Relaxed point defects in AgLiAl2Zn4O8 (P21/c)

Each is one defect in a periodic cell, named by the atoms that it adds and removes. Nearby atoms may have rearranged, and its site needn't be the most stable one. Unless it was free, the lattice is the bulk crystal's, which may come from another functional.

One O vacancy (Ag8Al16Li8O63Zn32, charge +2), relaxed in r2SCAN:
127
Lattice="0 10.4689 0 -0.0532 0 10.8945 13.1617 0 -0.0174" pbc="T T T"
O 1.57 1.579 0.665
O 8.282 6.586 0.713
O 1.576 6.774 0.703
Li 1.621 3.693 0.826
Li 1.617 8.878 0.843
O 11.567 0.821 0.938
Al 11.633 4.307 0.912
Al 11.613 9.504 0.932
Ag 8.218 3.774 1.016
Al 4.8 4.209 0.991
O 11.529 6.068 0.962
Al 4.8 9.388 1.022
O 4.807 0.686 1.2
O 4.902 5.951 1.244
Ag 8.185 9.597 1.171
Zn 6.612 6.802 1.698
Zn 3.162 1.612 1.753
Zn 0.016 1.692 1.798
O 6.195 3.499 1.848
O 3.358 3.601 1.788
O 10.263 3.601 1.827
O 13.055 3.702 1.76
Zn 3.218 6.821 1.761
Zn 9.919 6.887 1.755
Zn 13.118 6.91 1.788
O 3.346 8.814 1.81
O 10.215 8.878 1.827
O 13.049 8.927 1.769
O 6.214 8.751 1.865
Zn 6.208 1.611 2.038
Zn 10.34 1.71 2.07
O 7.019 0.788 3.529
O 6.967 6.115 3.541
O 2.853 0.961 3.571
O 0.055 1.076 3.645
Zn 0.029 4.315 3.642
O 2.87 6.195 3.597
O 9.804 6.256 3.634
Zn 0.034 9.517 3.644
O 9.836 0.961 3.719
Zn 3.188 4.243 3.652
Zn 6.548 4.217 3.726
Zn 9.897 4.283 3.693
O 0.065 6.322 3.667
Zn 6.523 9.322 3.748
Zn 9.939 9.399 3.713
Zn 3.182 9.467 3.661
O 8.249 3.303 4.109
O 8.255 8.564 4.215
Ag 4.939 6.759 4.327
Ag 4.901 1.473 4.418
Al 8.334 1.566 4.413
Al 8.328 6.809 4.415
Al 1.506 1.658 4.485
O 1.588 3.428 4.461
Al 1.517 6.892 4.497
O 1.594 8.664 4.478
Li 11.585 0.98 4.65
Li 11.53 6.3 4.592
O 4.868 3.97 4.71
O 11.549 4.158 4.704
O 4.855 9.33 4.763
O 11.573 9.391 4.751
O 1.542 1.055 6.124
O 8.251 1.222 6.149
O 1.549 6.319 6.148
O 8.261 6.437 6.142
Li 1.593 4.21 6.274
Li 1.591 9.407 6.291
O 11.559 1.808 6.378
Al 11.613 3.582 6.358
O 11.512 7.032 6.414
Al 11.605 8.797 6.402
Al 4.775 3.693 6.46
Ag 8.153 3.75 6.511
Al 4.782 8.924 6.489
Ag 8.148 8.908 6.605
O 4.832 1.939 6.719
O 4.868 7.171 6.687
Zn 9.986 0.976 7.107
Zn 6.517 1.084 7.084
Zn 13.112 0.929 7.24
Zn 3.162 1.016 7.202
O 13.049 4.16 7.2
O 3.31 4.275 7.224
Zn 9.922 6.211 7.219
Zn 13.096 6.176 7.237
Zn 3.192 6.271 7.201
Zn 6.569 6.322 7.162
O 13.045 9.386 7.226
O 10.241 4.249 7.253
O 6.147 4.397 7.308
O 3.308 9.495 7.251
O 10.238 9.497 7.304
O 6.147 9.638 7.369
O 9.814 1.636 9.032
O 2.806 1.672 9.012
O 6.911 1.787 8.973
O 2.826 6.895 9.033
O 6.956 6.978 9.004
O 0.017 1.542 9.107
Zn 0.003 3.558 9.077
Zn 3.147 3.623 9.085
Zn 6.478 3.738 9.136
Zn 9.915 3.675 9.084
O 0.027 6.77 9.119
O 9.768 6.824 9.099
Zn 0.001 8.78 9.101
Zn 3.141 8.848 9.109
Zn 9.909 8.798 9.114
Zn 6.471 8.865 9.171
Al 8.313 0.954 9.43
Ag 4.865 1.054 9.725
O 8.222 4.483 9.662
Ag 4.898 6.325 9.742
O 8.219 9.74 9.731
Al 1.473 0.965 9.923
O 1.558 4.428 9.919
Al 1.482 6.199 9.941
Al 8.298 6.247 9.885
O 1.554 9.664 9.937
Li 11.508 1.592 10.031
Li 11.5 6.795 10.042
O 11.523 3.693 10.17
O 4.819 3.814 10.169
O 11.522 8.919 10.182
O 4.815 9.047 10.189

One O vacancy (Ag8Al16Li8O63Zn32, charge +1, atomic moments summing to 0.7 μB), relaxed in r2SCAN:
127
Lattice="0 10.4689 0 -0.0532 0 10.8945 13.1617 0 -0.0174" pbc="T T T"
O 1.566 1.581 0.688
Ag 8.243 3.036 0.696
O 8.282 6.628 0.711
O 1.573 6.77 0.711
Li 1.615 3.694 0.833
O 11.587 0.816 0.942
Al 11.595 4.299 0.919
Li 1.615 8.87 0.857
Al 11.592 9.502 0.936
Al 4.832 4.217 0.998
O 11.509 6.067 0.977
Al 4.831 9.4 1.03
O 4.79 0.693 1.243
Ag 8.219 10.166 1.212
O 4.921 5.964 1.26
Zn 6.641 6.852 1.691
Zn 9.886 6.93 1.746
Zn 3.168 1.636 1.777
Zn 13.147 1.701 1.794
O 6.23 3.495 1.822
O 3.368 3.623 1.783
O 10.222 3.576 1.801
O 13.037 3.711 1.761
Zn 3.226 6.812 1.764
Zn 13.103 6.891 1.793
O 3.379 8.8 1.817
O 6.3 8.817 1.822
O 10.15 8.927 1.799
O 13.022 8.906 1.781
Zn 6.354 1.57 1.878
Zn 10.155 1.628 1.922
O 6.99 0.814 3.543
O 6.963 6.127 3.537
O 2.854 0.96 3.591
Zn 0.015 4.306 3.645
Zn 9.888 4.279 3.628
O 2.862 6.192 3.6
O 9.804 6.264 3.627
Zn 0.023 9.521 3.648
O 9.825 0.967 3.692
O 0.058 1.074 3.661
Zn 3.199 4.241 3.656
Zn 6.564 4.213 3.66
O 0.061 6.316 3.678
Zn 6.532 9.33 3.725
Zn 9.927 9.409 3.7
Zn 3.193 9.467 3.662
O 8.252 3.315 4.122
O 8.255 8.57 4.236
Ag 4.944 6.745 4.325
Ag 4.934 1.476 4.37
Al 8.334 1.575 4.408
Al 8.327 6.81 4.414
Al 1.507 1.658 4.498
O 1.586 3.43 4.458
Al 1.514 6.891 4.502
O 1.592 8.665 4.476
Li 11.551 1.011 4.626
Li 11.513 6.286 4.595
O 4.882 3.982 4.698
O 11.531 4.152 4.699
O 4.862 9.297 4.759
O 11.562 9.386 4.751
O 1.548 1.073 6.147
O 8.256 1.213 6.134
O 8.261 6.433 6.141
O 1.55 6.317 6.156
Li 1.592 4.204 6.274
Li 1.593 9.42 6.294
O 11.532 1.803 6.395
Al 11.592 3.579 6.357
Al 4.787 3.68 6.443
O 11.514 7.032 6.417
Al 11.597 8.8 6.406
Ag 8.158 3.742 6.503
Al 4.788 8.916 6.491
Ag 8.155 8.913 6.622
O 4.849 1.925 6.7
O 4.86 7.161 6.694
Zn 6.547 1.064 7.107
Zn 13.097 0.937 7.239
Zn 3.186 1.018 7.216
Zn 9.943 0.969 7.16
O 13.038 4.157 7.194
O 3.317 4.258 7.219
Zn 9.913 6.225 7.23
Zn 13.091 6.174 7.241
Zn 3.196 6.257 7.211
Zn 6.572 6.325 7.168
O 13.045 9.389 7.227
O 10.239 4.262 7.264
O 6.146 4.398 7.301
O 3.311 9.493 7.25
O 10.242 9.487 7.323
O 6.146 9.619 7.378
O 6.938 1.789 8.936
O 9.803 1.627 9.044
O 2.84 1.657 9.041
O 2.822 6.903 9.036
O 6.957 6.958 9.011
O 0.039 1.549 9.109
Zn -0.004 3.566 9.079
Zn 3.158 3.616 9.089
Zn 6.478 3.726 9.115
Zn 9.906 3.653 9.081
O 0.026 6.773 9.123
O 9.756 6.813 9.107
Zn -0.012 8.791 9.108
Zn 9.871 8.806 9.142
Zn 3.153 8.86 9.116
Zn 6.509 8.872 9.196
Al 8.306 1.028 9.667
O 8.217 4.455 9.72
O 8.219 9.755 9.737
Ag 4.935 1.09 9.781
Ag 4.897 6.348 9.763
Al 1.486 0.969 9.941
O 1.561 4.429 9.912
Al 1.481 6.2 9.945
Al 8.293 6.228 9.916
O 1.553 9.664 9.946
Li 11.511 1.585 10.03
Li 11.485 6.796 10.049
O 11.524 3.702 10.167
O 4.823 3.835 10.168
O 11.514 8.908 10.186
O 4.822 9.063 10.191

One Zn vacancy (Ag8Al16Li8O64Zn31, charge -2), loosely relaxed in r2SCAN:
127
Lattice="0 10.4689 0 -0.0532 0 10.8945 13.1617 0 -0.0174" pbc="T T T"
O 8.618 1.409 0.524
O 1.525 1.603 0.673
O 8.263 6.613 0.684
O 1.534 6.727 0.699
Li 1.577 3.687 0.813
Li 1.591 8.855 0.847
O 11.61 0.815 0.949
Ag 7.958 3.723 0.923
Al 11.586 4.307 0.928
Al 11.595 9.513 0.929
O 11.51 6.078 0.952
Al 4.713 9.326 1.047
Al 4.783 4.196 1.051
O 4.603 0.579 1.219
O 4.855 5.958 1.247
Ag 7.603 10.12 1.292
Zn 3.153 1.652 1.749
Zn 6.612 6.756 1.705
Zn 9.872 6.937 1.741
Zn 10.029 1.649 1.801
Zn 13.117 1.709 1.799
O 10.232 3.621 1.807
O 3.258 3.655 1.778
O 13.041 3.734 1.765
Zn 3.175 6.773 1.783
Zn 13.077 6.909 1.791
O 3.253 8.742 1.848
O 10.221 8.865 1.802
O 13.049 8.917 1.761
O 6.098 8.658 1.939
O 6.061 3.477 1.951
O 6.979 6.062 3.546
O 2.859 0.992 3.606
Zn 9.888 4.24 3.625
Zn 0.024 4.315 3.642
O 2.844 6.181 3.625
O 9.808 6.235 3.618
Zn 0.016 9.525 3.634
Zn 9.872 9.464 3.616
O 7.004 0.727 3.673
O 9.835 1.002 3.653
O 0.075 1.081 3.673
Zn 6.553 4.121 3.682
Zn 3.201 4.23 3.672
O 0.057 6.332 3.679
Zn 3.189 9.506 3.668
Zn 6.5 9.355 3.794
Ag 5.051 1.638 3.908
O 8.273 3.313 4.202
O 8.258 8.526 4.208
Ag 4.972 6.745 4.34
Al 8.324 1.55 4.401
Al 8.331 6.777 4.403
Al 1.519 1.661 4.52
O 1.574 3.434 4.487
Al 1.51 6.9 4.514
O 1.575 8.673 4.495
Li 11.528 1.014 4.575
Li 11.499 6.271 4.574
O 11.552 4.172 4.703
O 11.548 9.381 4.703
O 4.842 4.07 4.751
O 4.794 9.201 4.778
O 8.269 6.419 6.137
O 1.581 1.071 6.166
O 8.29 1.236 6.156
O 1.553 6.303 6.162
O 11.574 1.801 6.347
Al 11.61 3.573 6.347
Li 1.609 4.19 6.292
Li 1.608 9.446 6.293
O 11.531 7.021 6.385
Al 11.606 8.792 6.351
Al 4.786 3.651 6.461
Al 4.761 8.899 6.513
Ag 8.105 8.968 6.543
O 4.873 1.906 6.644
Ag 8.144 3.704 6.551
O 4.85 7.145 6.74
Zn 9.969 0.954 7.125
Zn 6.564 1.078 7.137
Zn 13.113 0.931 7.228
O 13.057 4.14 7.195
O 3.308 4.22 7.248
Zn 3.204 6.214 7.238
Zn 9.918 6.223 7.218
Zn 13.087 6.158 7.234
Zn 6.581 6.324 7.174
O 13.051 9.374 7.196
Zn 3.254 1.012 7.253
O 10.275 4.273 7.256
O 6.122 4.402 7.341
O 3.284 9.473 7.272
O 10.258 9.467 7.25
O 6.103 9.638 7.378
O 9.898 1.644 8.948
O 7.039 1.819 8.943
O 2.81 6.886 9.039
O 6.981 7.032 8.977
O 0.052 1.52 9.101
O 2.881 1.61 9.064
Zn 0.004 3.53 9.079
Zn 3.192 3.529 9.118
Zn 9.922 3.631 9.08
O 0.022 6.761 9.111
O 9.799 6.853 9.084
Zn -0.002 8.788 9.088
Zn 3.177 8.849 9.14
Zn 9.891 8.847 9.099
Zn 6.52 3.737 9.165
Zn 6.505 8.968 9.235
O 8.258 9.784 9.482
O 8.268 4.543 9.583
Al 8.445 1.044 9.729
Ag 4.952 6.323 9.771
Al 1.515 0.957 9.941
O 1.568 4.404 9.889
Al 1.477 6.173 9.932
Al 8.312 6.292 9.862
O 1.551 9.647 9.946
Li 11.516 1.57 10.036
Li 11.488 6.824 10.047
O 11.55 3.708 10.172
O 4.822 3.866 10.193
O 4.808 8.899 10.228
O 11.536 8.926 10.166
Ag 5.621 1.297 10.484

One Zn vacancy (Ag8Al16Li8O64Zn31, charge -1, atomic moments summing to 0.9 μB), loosely relaxed in r2SCAN:
127
Lattice="0 10.4689 0 -0.0532 0 10.8945 13.1617 0 -0.0174" pbc="T T T"
O 8.534 1.496 0.578
O 1.537 1.6 0.68
O 8.257 6.555 0.693
O 1.538 6.728 0.701
Li 1.588 3.684 0.81
O 11.601 0.817 0.938
Al 11.602 4.314 0.914
O 11.51 6.083 0.946
Li 1.587 8.853 0.858
Al 11.581 9.512 0.93
Ag 8.059 3.831 1.014
Al 4.804 4.192 1.034
Al 4.704 9.322 1.048
O 4.609 0.577 1.23
O 4.866 5.958 1.242
Ag 7.549 10.25 1.314
Zn 6.608 6.776 1.702
Zn 9.875 6.938 1.736
Zn 3.154 1.655 1.773
Zn 10.057 1.658 1.799
Zn 13.122 1.705 1.795
O 10.244 3.627 1.799
O 3.287 3.652 1.772
O 13.045 3.731 1.761
Zn 3.173 6.758 1.783
Zn 13.08 6.906 1.793
O 10.177 8.881 1.784
O 13.027 8.914 1.77
O 6.114 3.464 1.895
O 3.268 8.73 1.868
O 6.149 8.706 1.907
O 7.059 0.692 3.495
O 6.972 6.075 3.541
O 2.895 1.001 3.627
O 9.852 0.995 3.633
Zn 6.549 4.131 3.644
Zn 9.895 4.242 3.632
Zn 0.025 4.314 3.642
O 2.853 6.182 3.631
O 9.806 6.234 3.613
Zn 0.013 9.521 3.643
Zn 9.892 9.451 3.622
O 0.089 1.075 3.668
Zn 3.193 4.23 3.662
O 0.06 6.33 3.68
Zn 3.187 9.508 3.683
Zn 6.509 9.316 3.818
Ag 5.12 1.6 3.961
O 8.263 3.295 4.159
O 8.263 8.53 4.219
Al 8.33 1.534 4.347
Ag 4.968 6.737 4.344
Al 8.331 6.777 4.404
Al 1.53 1.66 4.522
O 1.576 3.433 4.48
Al 1.512 6.899 4.517
O 1.577 8.673 4.498
Li 11.54 1.019 4.58
Li 11.503 6.278 4.581
O 4.852 4.029 4.714
O 11.549 4.166 4.701
O 11.541 9.387 4.721
O 4.82 9.246 4.788
O 8.249 1.194 6.097
O 8.265 6.414 6.137
O 1.575 1.073 6.17
O 1.552 6.302 6.165
Al 11.603 3.574 6.348
Li 1.603 4.189 6.288
Li 1.601 9.441 6.304
O 11.55 1.799 6.361
Al 4.788 3.638 6.433
O 11.518 7.03 6.397
Al 11.584 8.802 6.375
Ag 8.16 3.699 6.508
Al 4.771 8.902 6.521
O 4.869 1.883 6.592
Ag 8.116 8.927 6.584
O 4.852 7.144 6.723
Zn 9.932 0.966 7.115
Zn 6.551 1.073 7.13
Zn 13.103 0.934 7.23
O 13.049 4.145 7.192
O 3.321 4.214 7.233
Zn 3.202 6.211 7.234
Zn 9.915 6.226 7.227
Zn 13.084 6.166 7.234
Zn 6.574 6.309 7.168
O 13.035 9.384 7.206
Zn 3.245 1.011 7.252
O 10.262 4.272 7.254
O 6.134 4.38 7.305
O 3.292 9.473 7.274
O 10.231 9.478 7.287
O 6.122 9.626 7.395
O 7.001 1.798 8.949
O 9.856 1.633 8.964
O 2.815 6.884 9.037
O 6.971 7.018 8.98
O 0.073 1.527 9.101
O 2.915 1.602 9.077
Zn 0.012 3.534 9.072
Zn 3.192 3.534 9.106
Zn 9.925 3.634 9.076
Zn 6.52 3.74 9.133
O 0.024 6.766 9.112
O 9.781 6.868 9.091
Zn -0.003 8.794 9.092
Zn 3.169 8.848 9.139
Zn 9.864 8.866 9.14
Zn 6.499 8.944 9.24
O 8.259 4.524 9.582
O 8.227 9.782 9.701
Al 8.407 1.072 9.763
Ag 4.935 6.315 9.762
Al 1.531 0.957 9.945
O 1.575 4.405 9.886
Al 1.478 6.175 9.932
Al 8.305 6.273 9.858
Li 11.528 1.563 10.018
Li 11.487 6.834 10.039
O 1.553 9.646 9.955
O 11.549 3.7 10.164
O 4.838 3.842 10.181
O 4.804 8.906 10.233
O 11.53 8.931 10.168
Ag 5.549 1.293 10.456

One Al vacancy (Ag8Al15Li8O64Zn32, charge -3), loosely relaxed in r2SCAN:
127
Lattice="0 10.4689 0 -0.0532 0 10.8945 13.1617 0 -0.0174" pbc="T T T"
O 1.571 1.549 0.731
O 8.278 1.507 0.676
O 8.292 6.652 0.695
O 1.566 6.804 0.709
O 11.575 0.842 0.903
Li 1.612 3.64 0.854
Al 11.608 4.295 0.941
O 11.545 6.066 0.944
Li 1.61 8.905 0.854
Al 11.62 9.543 0.931
Al 4.804 4.176 1.049
Al 4.776 9.434 1.011
O 4.819 0.724 1.16
Ag 8.163 4.162 1.198
O 4.838 5.935 1.209
Ag 8.17 9.49 1.227
Zn 6.568 1.534 1.704
Zn 6.578 6.806 1.663
Zn 3.225 1.607 1.822
Zn 9.908 1.604 1.809
Zn 13.08 1.696 1.809
O 3.313 3.61 1.8
O 13.072 3.723 1.769
Zn 3.225 6.87 1.773
Zn 9.931 6.937 1.797
Zn 13.086 6.943 1.787
O 6.114 8.689 1.832
O 3.306 8.868 1.817
O 10.284 8.861 1.825
O 13.076 8.959 1.763
O 10.283 3.593 1.862
O 6.131 3.469 1.966
O 6.93 0.647 3.342
O 6.791 6.178 3.474
O 10.012 0.939 3.564
O 2.813 6.183 3.57
O 9.907 6.258 3.603
O 2.948 1.022 3.661
O 0.113 1.079 3.674
Zn 3.196 4.23 3.67
Zn 9.974 4.231 3.698
Zn 0.032 4.32 3.651
O 0.052 6.346 3.669
Zn 6.602 9.259 3.725
Zn -0.011 9.532 3.655
Zn 3.236 9.545 3.695
Zn 9.81 9.506 3.72
Zn 6.511 4.211 3.803
O 8.283 8.327 3.994
Al 8.308 6.489 4.386
Ag 4.871 6.794 4.363
Al 1.551 1.665 4.513
Ag 8.341 2.206 4.508
O 1.587 3.44 4.491
Al 1.505 6.914 4.493
O 1.604 8.682 4.461
Li 11.529 1.035 4.613
Ag 5.448 1.469 4.605
O 8.27 4.451 4.601
Li 11.512 6.347 4.596
O 4.787 4.057 4.786
O 11.623 4.155 4.757
O 4.852 9.233 4.781
O 11.573 9.343 4.753
O 1.545 6.325 6.146
O 1.542 1.076 6.164
O 8.248 6.689 6.183
Ag 8.168 9.091 6.247
Li 1.589 4.194 6.293
Li 1.589 9.428 6.266
O 8.237 0.909 6.39
O 11.544 1.808 6.443
Al 11.587 3.581 6.41
O 11.525 7.019 6.432
Al 11.606 8.79 6.409
Al 4.765 3.715 6.514
Al 4.777 8.9 6.517
O 4.797 1.953 6.738
O 4.856 7.148 6.755
Zn 3.175 0.998 7.233
Zn 9.918 0.993 7.241
Zn 6.565 1.103 7.22
O 13.077 4.139 7.221
Zn 9.849 6.185 7.187
Zn 13.071 6.15 7.241
Zn 3.192 6.254 7.217
Zn 6.626 6.267 7.151
O 13.094 9.36 7.21
O 3.258 9.466 7.235
Zn 13.078 0.913 7.251
O 3.264 4.259 7.277
O 10.283 4.297 7.314
O 6.095 4.422 7.378
O 10.341 9.509 7.37
O 6.038 9.661 7.439
O 2.809 6.884 9.047
O 6.95 7.006 9.008
O 0.028 1.535 9.133
O 9.787 1.649 9.125
O 2.8 1.661 9.053
O 6.919 1.804 9.052
Zn -0.023 3.56 9.101
Zn 3.177 3.613 9.143
Zn 9.858 3.636 9.071
Zn 6.541 3.722 9.13
O 0.027 6.757 9.126
O 9.773 6.865 9.087
Zn -0.025 8.785 9.095
Zn 3.153 8.841 9.107
Zn 9.855 8.862 9.12
Zn 6.534 8.925 9.168
Ag 4.916 1.056 9.718
O 8.233 4.539 9.685
Ag 4.934 6.303 9.74
O 8.223 9.787 9.696
Al 8.299 1.083 9.862
Al 8.308 6.292 9.867
O 1.55 9.659 9.939
Al 1.47 0.963 9.975
Li 11.471 1.618 10.048
O 1.554 4.42 9.953
Al 1.473 6.192 9.963
Li 11.466 6.824 10.038
O 11.527 3.707 10.186
O 4.828 3.806 10.215
O 11.538 8.907 10.19
O 4.788 9.028 10.185

One Al vacancy (Ag8Al15Li8O64Zn32, charge -2, atomic moments summing to 0.9 μB), loosely relaxed in r2SCAN:
127
Lattice="0 10.4689 0 -0.0532 0 10.8945 13.1617 0 -0.0174" pbc="T T T"
O 8.279 1.504 0.65
O 1.57 1.548 0.733
O 8.294 6.663 0.694
O 1.564 6.808 0.708
O 11.555 0.847 0.924
Li 1.609 3.644 0.856
Al 11.598 4.293 0.948
Li 1.607 8.909 0.859
Al 11.613 9.547 0.943
Al 4.806 4.179 1.043
O 11.537 6.065 0.956
Al 4.775 9.444 1.006
O 4.824 0.734 1.158
Ag 8.159 4.169 1.181
O 4.845 5.939 1.21
Ag 8.177 9.492 1.205
Zn 6.57 1.546 1.689
Zn 6.574 6.819 1.651
Zn 3.221 1.61 1.824
Zn 9.899 1.613 1.807
Zn 13.085 1.696 1.809
O 3.318 3.612 1.796
O 13.061 3.72 1.771
Zn 3.222 6.87 1.771
Zn 9.933 6.94 1.791
Zn 13.09 6.941 1.788
O 6.13 8.711 1.824
O 3.314 8.871 1.817
O 10.27 8.874 1.844
O 13.066 8.959 1.77
O 10.266 3.602 1.873
O 6.141 3.482 1.962
O 6.961 0.712 3.351
O 6.815 6.217 3.477
O 9.971 0.981 3.594
O 2.81 6.185 3.569
O 9.881 6.294 3.618
O 2.957 1.023 3.668
O 0.115 1.075 3.674
Zn 3.181 4.231 3.665
Zn 0.031 4.321 3.652
Zn 9.976 4.276 3.691
O 0.048 6.346 3.67
Zn 6.595 9.323 3.696
Zn -0.007 9.532 3.663
Zn 3.232 9.542 3.697
Zn 9.813 9.531 3.722
Zn 6.48 4.252 3.779
O 8.266 8.408 4.116
Ag 4.858 6.8 4.34
Al 8.3 6.545 4.403
Al 1.553 1.662 4.515
O 1.58 3.436 4.493
Al 1.502 6.912 4.496
O 1.603 8.683 4.472
Li 11.537 1.052 4.605
Ag 5.433 1.495 4.578
O 8.248 4.41 4.589
Li 11.516 6.351 4.595
Ag 8.407 2.21 4.657
O 4.783 4.051 4.777
O 11.611 4.164 4.754
O 4.868 9.24 4.771
O 11.558 9.361 4.754
O 1.54 6.32 6.148
O 1.542 1.072 6.167
O 8.244 6.702 6.208
O 8.26 0.735 6.288
Li 1.583 4.186 6.3
Li 1.592 9.43 6.281
O 11.532 1.803 6.434
Al 11.579 3.58 6.405
O 11.522 7.015 6.429
Al 11.603 8.783 6.401
Ag 8.189 8.995 6.388
Al 4.767 3.703 6.506
Al 4.789 8.884 6.501
O 4.815 1.936 6.726
O 4.852 7.133 6.74
Zn 3.175 1.008 7.235
Zn 9.94 0.965 7.235
Zn 6.566 1.061 7.173
O 13.058 4.137 7.229
Zn 13.073 6.148 7.244
Zn 3.185 6.245 7.215
Zn 9.873 6.169 7.205
Zn 6.6 6.251 7.171
O 13.066 9.373 7.221
O 3.296 9.478 7.241
Zn 13.082 0.927 7.255
O 3.271 4.247 7.276
O 10.247 4.273 7.293
O 10.29 9.463 7.347
O 6.116 4.398 7.352
O 6.121 9.596 7.388
O 6.952 1.785 8.971
O 2.808 6.884 9.044
O 6.946 6.999 9.011
O 0.03 1.539 9.136
O 9.792 1.635 9.087
O 2.815 1.655 9.059
Zn -0.026 3.562 9.114
Zn 3.176 3.61 9.146
Zn 9.86 3.634 9.069
Zn 6.545 3.705 9.111
O 0.024 6.761 9.127
O 9.776 6.854 9.091
Zn -0.024 8.785 9.104
Zn 3.145 8.839 9.105
Zn 9.867 8.846 9.146
Zn 6.519 8.914 9.194
Ag 4.949 1.087 9.725
O 8.229 4.529 9.682
Ag 4.921 6.297 9.737
O 8.224 9.781 9.661
Al 8.307 1.074 9.838
Al 8.306 6.283 9.868
O 1.548 9.66 9.937
Al 1.475 0.964 9.976
O 1.554 4.421 9.951
Al 1.472 6.194 9.963
Li 11.472 6.812 10.047
Li 11.473 1.617 10.052
O 11.511 3.702 10.192
O 4.845 3.797 10.209
O 11.531 8.914 10.199
O 4.788 9.047 10.176

One interstitial O atom (Ag8Al16Li8O65Zn32, charge -2), loosely relaxed in r2SCAN:
129
Lattice="0 10.4689 0 -0.0532 0 10.8945 13.1617 0 -0.0174" pbc="T T T"
O 6.664 4.973 0.242
O 8.41 6.958 0.615
O 8.323 1.363 0.701
O 1.619 1.54 0.692
O 1.503 6.799 0.691
Li 1.682 3.677 0.829
Li 1.608 8.897 0.835
Al 11.647 4.265 0.936
Al 11.627 9.524 0.949
O 11.584 0.827 0.963
Al 4.994 4.231 0.988
O 11.544 6.032 0.967
Al 4.788 9.345 1.044
Ag 8.415 4.114 1.069
Ag 8.14 9.362 1.061
O 4.903 0.619 1.292
O 4.704 5.968 1.379
Zn 6.616 6.624 1.546
Zn 6.628 1.493 1.728
Zn 3.331 1.703 1.741
Zn 9.962 1.564 1.798
Zn 0.011 1.686 1.797
O 3.359 3.662 1.753
O 13.106 3.705 1.754
Zn 3.102 6.833 1.819
Zn 9.942 6.885 1.776
Zn 13.076 6.939 1.803
O 3.279 8.835 1.801
O 13.084 8.955 1.771
O 10.316 3.534 1.861
O 6.13 8.586 1.887
O 10.309 8.851 1.89
O 5.956 3.24 2.14
O 7.011 6.041 3.467
O 7.022 0.77 3.562
O 2.877 0.993 3.565
Zn 0.082 4.32 3.625
Zn 3.274 4.262 3.601
O 9.822 6.201 3.641
Zn 3.192 9.514 3.649
O 9.825 0.978 3.673
O 0.073 1.097 3.666
Zn 6.565 4.143 3.723
Zn 9.917 4.205 3.695
O 2.833 6.211 3.667
O 0.047 6.343 3.685
Zn 6.527 9.334 3.672
Zn 9.906 9.444 3.7
Zn 0.024 9.55 3.65
O 8.286 3.293 4.243
O 8.258 8.523 4.191
Ag 4.996 1.616 4.281
Ag 5.009 6.765 4.273
Al 8.334 1.534 4.441
Al 8.319 6.765 4.382
Al 1.539 1.676 4.479
O 1.628 3.446 4.464
Al 1.493 6.916 4.535
O 1.582 8.688 4.488
Li 11.534 1.024 4.599
Li 11.509 6.253 4.611
O 11.609 4.127 4.685
O 4.839 9.276 4.733
O 11.571 9.395 4.748
O 4.859 4.115 4.806
O 1.547 1.065 6.125
O 8.225 6.421 6.116
O 8.259 1.183 6.173
O 1.512 6.341 6.187
Al 11.631 3.549 6.336
Li 1.603 4.222 6.257
Li 1.588 9.429 6.286
O 11.54 1.778 6.393
O 11.483 7.022 6.409
Al 11.58 8.792 6.395
Al 4.764 3.71 6.519
Al 4.773 8.923 6.463
Ag 8.068 3.702 6.633
Ag 8.118 8.924 6.562
O 4.845 1.944 6.677
O 4.835 7.171 6.685
Zn 13.102 0.917 7.233
Zn 3.205 1.016 7.184
Zn 9.926 0.978 7.229
Zn 6.557 1.136 7.226
O 13.068 4.127 7.19
O 10.287 4.247 7.2
O 3.255 4.257 7.249
Zn 13.042 6.151 7.244
Zn 3.193 6.254 7.217
Zn 6.55 6.31 7.195
O 13.042 9.368 7.215
O 3.288 9.484 7.229
Zn 9.851 6.181 7.26
O 10.243 9.496 7.297
O 6.102 9.676 7.339
O 6.066 4.423 7.447
O 2.795 1.609 8.991
O 6.962 1.87 9.018
O 2.79 6.894 9.038
O 6.914 7.065 8.972
O 0.021 1.511 9.117
O 9.81 1.634 9.088
Zn -0.001 3.526 9.073
Zn 3.112 3.584 9.107
Zn 9.956 3.637 9.06
O -0.016 6.76 9.118
O 9.735 6.897 9.076
Zn -0.043 8.776 9.101
Zn 9.828 8.849 9.135
Zn 3.145 8.85 9.096
Zn 6.484 8.958 9.167
O 8.356 4.604 9.261
Zn 6.497 3.834 9.364
O 8.198 9.831 9.564
Al 8.306 1.101 9.84
Al 1.485 0.941 9.943
Ag 4.94 1.139 9.851
O 1.515 4.429 9.915
Al 1.445 6.195 9.944
Al 8.22 6.26 9.875
Ag 4.863 6.355 9.876
O 1.529 9.637 9.923
Li 11.423 6.816 10.046
Li 11.492 1.572 10.052
O 4.661 3.6 10.214
O 11.558 3.672 10.184
O 11.507 8.938 10.194
O 4.782 9.06 10.188
